Relaxed surfaces of HgCdTeSe (R3m)

Miller indices refer to the conventional cell with roughly a = 4.5 Å, c = 22.3 Å. A slab's termination, or an adsorbate's site, needn't be the most stable one. Unless it was free, the lattice is the bulk crystal's, which may come from another functional.

A (11-20) slab (7 Cd, 7 Hg, 7 Se and 7 Te atoms), relaxed in r2SCAN+rVV10:
28
Lattice="7.7296 0 0 -2.5892 7.3032 0 0 0 27.801" pbc="T T F"
Te 5.038 4.474 6.751
Se 2.591 0.929 7.226
Hg -2.254 7.029 7.641
Cd 2.718 3.441 7.917
Hg 6.266 3.72 9.131
Te 6.29 0.92 9.395
Cd 1.028 7.285 9.459
Se 1.075 4.603 9.567
Te 4.984 4.53 11.561
Hg 7.69 0.029 11.656
Se 2.468 0.944 11.696
Cd 2.292 3.622 11.751
Te 6.274 0.878 13.9
Hg 6.274 3.673 13.9
Se 1.086 4.588 13.9
Cd 1.008 7.26 13.9
Cd 2.292 3.622 16.05
Hg 7.69 0.029 16.145
Se 2.468 0.944 16.105
Te 4.984 4.53 16.24
Se 1.075 4.603 18.234
Cd 1.028 7.285 18.342
Te 6.29 0.92 18.406
Hg 6.266 3.72 18.67
Cd 2.718 3.441 19.884
Hg -2.254 7.029 20.16
Se 2.591 0.929 20.575
Te 5.038 4.474 21.05

A (01-18) slab (7 Cd, 7 Hg, 7 Se and 7 Te atoms), relaxed in r2SCAN+rVV10 with the first 12 atoms held:
28
Lattice="4.4737 0 0 0 12.6418 0 0 0 27.9685" pbc="T T F"
Te 2.237 4.631 11.738
Cd 0 12.474 11.655
Hg 0 6.289 11.848
Se 2.237 10.991 11.794
Cd 2.237 9.308 13.888
Te 0 1.465 13.971
Se 0 7.825 14.026
Hg 2.237 3.123 14.08
Cd 0 6.142 16.121
Te 2.237 10.941 16.204
Se 2.237 4.659 16.259
Hg 0 12.598 16.313
Te 2.237 10.984 6.948
Se 2.237 4.464 7.241
Hg 0 12.299 7.823
Cd 0 5.633 7.934
Cd 2.237 2.996 9.405
Hg 2.237 9.649 9.416
Te 0 7.913 9.535
Se 0 1.536 9.62
Se 0 1.648 18.355
Cd 2.237 3.119 18.468
Te 0 7.766 18.467
Hg 2.237 9.486 18.676
Cd 0 12.243 19.974
Hg 0 5.635 20.205
Se 2.237 11.136 20.729
Te 2.237 4.257 21.036
